Relaxed surfaces of LiTaPa2O8 (P-42m)

Miller indices refer to the conventional cell with roughly a = 5.2 Å, c = 5.3 Å. A slab's termination, or an adsorbate's site, needn't be the most stable one. Unless it was free, the lattice is the bulk crystal's, which may come from another functional.

A (111) slab (4 Li, 32 O, 8 Pa and 4 Ta atoms), relaxed in r2SCAN with the first 20 atoms held:
48
Lattice="7.3972 0 0 3.5769 6.4749 0 0 0 26.6021" pbc="T T F"
O 5.201 1.324 11.239
O 3.674 3.913 11.239
O 6.813 4.02 11.393
Ta 5.244 3.094 11.923
Pa 8.942 3.094 11.923
Pa 7.032 6.331 11.923
Li 10.731 6.331 11.923
O 8.891 5.246 12.385
O 3.154 1.861 12.782
O 7.333 1.859 12.779
O 5.173 5.52 12.779
O 5.286 3.119 13.82
O 8.778 3.434 14.274
O 7.251 6.023 14.274
O 10.39 6.13 14.428
Li 3.334 1.967 14.958
Pa 7.032 1.967 14.958
Pa 5.122 5.204 14.958
Ta 8.821 5.204 14.958
O 1.494 0.881 15.42
O 9.462 5.583 7.8
O 3.162 1.866 8.122
O 7.454 1.695 8.226
O 5.088 5.705 8.226
Pa 5.444 0.894 8.913
Ta 1.663 0.981 8.867
Pa 3.415 4.333 8.913
Li 7.071 4.172 9.225
O 5.252 3.098 9.283
O 8.993 3.462 9.738
O 7.378 6.197 9.738
O 10.494 6.191 9.979
O 1.762 1.04 10.785
O 5.254 1.062 15.747
O 3.47 4.085 15.747
O 6.678 3.94 15.855
O 3.243 1.913 16.881
O 8.779 5.18 16.871
O 7.224 1.569 17.317
O 4.867 5.565 17.317
Ta 1.794 1.059 17.674
Li 6.602 3.896 17.83
Pa 5.161 0.839 17.942
Pa 3.23 4.111 17.942
O 4.975 2.935 18.578
O 3.207 0.224 18.717
O 1.747 2.698 18.717
O 9.994 5.897 18.977

A (101) slab (6 Li, 48 O, 12 Pa and 6 Ta atoms), relaxed in r2SCAN with the first 28 atoms held:
72
Lattice="7.3972 0 0 0 10.6319 0 0 0 26.5898" pbc="T T F"
Li 3.577 0 11.447
Pa 7.276 0 11.447
Li 3.577 5.316 11.447
Pa 7.276 5.316 11.447
O 1.625 1.595 11.723
O 5.417 4.161 11.687
O 1.625 6.911 11.723
O 5.417 9.477 11.687
O 0.097 3.721 13.201
O 0.097 9.037 13.201
O 3.756 1.155 13.293
O 6.974 1.155 13.297
Ta 1.667 2.658 13.295
Pa 5.365 2.658 13.295
O 3.756 6.471 13.293
O 6.974 6.471 13.297
Ta 1.667 7.974 13.295
Pa 5.365 7.974 13.295
O 3.236 3.721 13.389
O 3.236 9.037 13.389
O 1.709 1.595 14.867
O 5.314 4.161 14.903
O 1.709 6.911 14.867
O 5.314 9.477 14.903
Pa 3.455 0 15.143
Li 7.154 0 15.143
Pa 3.455 5.316 15.143
Li 7.154 5.316 15.143
O 2.213 7.275 7.63
Pa 3.553 5.628 7.743
O 2.168 4.108 7.912
O 5.829 1.558 8.021
O 5.224 7.055 8.02
Li 6.951 0.133 8.239
O 4.853 4.226 8.525
O 0.729 0.933 9.428
Ta 5.457 2.613 9.394
O 6.919 9.201 9.395
Pa 1.712 2.755 9.625
Pa 1.81 7.932 9.619
Ta 5.482 7.96 9.634
O 3.846 8.885 9.555
O 3.183 6.213 9.705
O 0.081 6.643 9.692
O 3.649 2.026 9.786
O 7.154 3.644 9.764
O 5.832 1.571 11.075
O 1.796 4.21 11.226
O 5.457 6.882 11.215
O 1.691 9.434 11.194
O 5.273 1.566 15.375
O 1.643 4.118 15.396
O 1.537 9.526 15.364
O 4.899 6.887 15.514
O 7.081 7.342 16.803
O 3.577 8.96 16.825
O 0.151 0.897 16.884
O 3.253 1.327 16.898
Pa 1.524 2.616 16.971
Ta 5.249 2.644 16.956
O 6.885 3.569 17.034
Pa 1.621 8.071 16.965
O 3.812 3.885 17.195
O 2.605 6.249 17.162
Ta 5.274 7.929 17.196
O 5.878 9.542 18.064
Li 3.78 5.449 18.351
O 5.507 1.739 18.57
O 4.901 6.874 18.569
O 1.165 9.424 18.678
Pa 7.178 0.312 18.847
O 1.12 1.959 18.96

A (221) slab (6 Li, 48 O, 12 Pa and 6 Ta atoms), relaxed in r2SCAN with the first 27 atoms held:
72
Lattice="7.5179 0 0 3.759 10.9529 0 0 0 26.2224" pbc="T T F"
O 2.256 1.163 11.281
O 5.262 1.163 11.281
O 7.518 6.28 11.411
Ta 3.759 2.251 11.678
Li 7.518 2.251 11.678
O 7.518 8.946 11.722
O 1.634 3.615 12.177
O 5.884 3.615 12.177
O 3.759 8.687 12.43
Pa 5.638 10.144 12.561
Pa 9.397 10.144 12.561
O 7.518 0.327 12.715
O 2.256 5.994 13.046
O 5.262 5.994 13.046
O 3.759 0.158 13.176
Ta 3.759 7.083 13.444
Li 7.518 7.083 13.444
O 3.759 2.824 13.488
O 5.884 8.446 13.942
O 9.152 8.446 13.942
O 7.518 2.566 14.195
Pa 1.879 4.022 14.326
Pa 5.638 4.022 14.326
O 7.518 5.159 14.48
O 5.262 10.826 14.811
O 9.774 10.826 14.811
O 3.759 4.99 14.942
O 1.366 1.929 7.747
O 6.152 1.929 7.747
O 3.759 10.382 8.279
Li 3.759 3.238 8.493
Ta 7.518 3.137 8.644
O 1.614 4.336 8.665
O 5.904 4.336 8.665
O 7.518 9.696 8.739
Pa 1.816 0.332 8.969
Pa 5.702 0.332 8.969
O 3.759 1.364 9.052
O 6.037 7.185 9.463
O 8.999 7.185 9.463
O 7.518 1.558 9.834
Ta 7.518 8.2 9.933
Li 3.759 8.355 10.147
O 7.518 3.982 10.405
O 3.759 3.733 10.501
O 5.338 9.708 10.485
O 9.697 9.708 10.485
Pa 1.824 5.274 10.626
Pa 5.694 5.274 10.626
O 3.759 6.355 10.855
Li 3.759 1.189 14.92
Ta 7.518 0.95 15.166
O 3.759 7.564 15.322
O 7.518 7.463 15.375
O 2.245 2.295 15.748
O 5.272 2.295 15.748
Pa 5.657 8.802 16.032
Pa 9.379 8.802 16.032
O 7.518 9.756 16.547
O 6.13 4.551 16.578
O 8.906 4.551 16.578
Ta 7.518 6.062 16.572
Li 3.759 5.649 16.809
O 3.759 9.595 16.797
O 7.518 1.493 16.97
O 6.043 7.055 17.343
O 8.992 7.055 17.343
Pa 1.958 2.817 17.765
Pa 5.56 2.817 17.765
O 3.759 4.091 17.95
O 3.759 1.655 18.203
O 7.518 3.295 18.721

A (212) slab (6 Li, 48 O, 12 Pa and 6 Ta atoms), relaxed in r2SCAN with the first 30 atoms held:
72
Lattice="7.3972 0 0 3.5769 11.2562 0 0 0 26.3822" pbc="T T F"
O 5.688 1.177 11.242
Pa 2.032 5.711 11.154
Ta 5.73 5.711 11.154
O 3.641 7.131 11.646
O 7.82 7.13 11.649
O 2.196 0.996 11.764
Pa 3.942 2.593 12.027
Li 7.641 2.593 12.027
O 2.083 3.763 12.179
O 7.3 9.759 12.462
O 5.801 3.605 12.633
O 4.161 9.697 12.639
Ta 5.73 10.732 12.9
Pa 9.429 10.732 12.9
O 5.688 6.198 12.987
O 4.243 0.895 13.395
O 7.461 0.896 13.391
O 2.196 6.017 13.51
Pa 3.942 7.614 13.772
Li 7.641 7.614 13.772
O 9.48 8.784 13.925
O 3.723 3.524 14.208
O 7.981 3.462 14.385
O 5.801 8.627 14.379
Ta 2.154 4.497 14.645
Pa 5.852 4.497 14.645
O 5.688 11.219 14.733
O 4.243 5.916 15.141
O 7.461 5.917 15.137
O 9.593 11.038 15.255
O 1.578 2.046 7.918
O 5.95 1.895 8.258
Pa 7.492 3.557 8.73
O 5.834 4.584 8.695
Li 3.891 3.905 8.994
O 7.858 10.782 8.955
O 3.634 10.85 8.99
O 1.945 4.687 9.266
Ta 5.87 0.497 9.435
Pa 2.029 0.694 9.389
O 9.023 7.527 9.54
O 3.597 2.133 9.956
O 5.82 7.174 10.029
O 7.846 2.013 10.16
Pa 7.578 8.701 10.228
Li 3.863 9.003 10.372
O 5.753 9.98 10.425
O 7.3 4.696 10.848
O 4.159 4.655 10.885
O 9.439 9.882 10.97
Li 4.308 0.923 15.449
Pa 7.765 1.221 15.492
O 7.778 8.185 15.653
O 3.736 8.647 15.905
O 5.751 2.49 16.028
Ta 9.21 9.255 16.123
Pa 5.802 9.453 16.339
O 1.917 2.448 16.422
O 2.111 5.026 16.497
O 7.703 10.381 16.805
O 6.144 4.866 16.98
O 4.426 11.07 16.953
Li 4.496 6.177 17.219
Pa 7.788 6.468 17.202
O 6.023 7.65 17.569
O 9.222 8.056 17.643
Ta 5.526 3.173 17.83
Pa 2.245 3.498 18.234
O 3.981 2.112 18.278
O 4.085 4.549 18.378
O 7.112 2.679 18.578
O 8.515 5.107 18.813
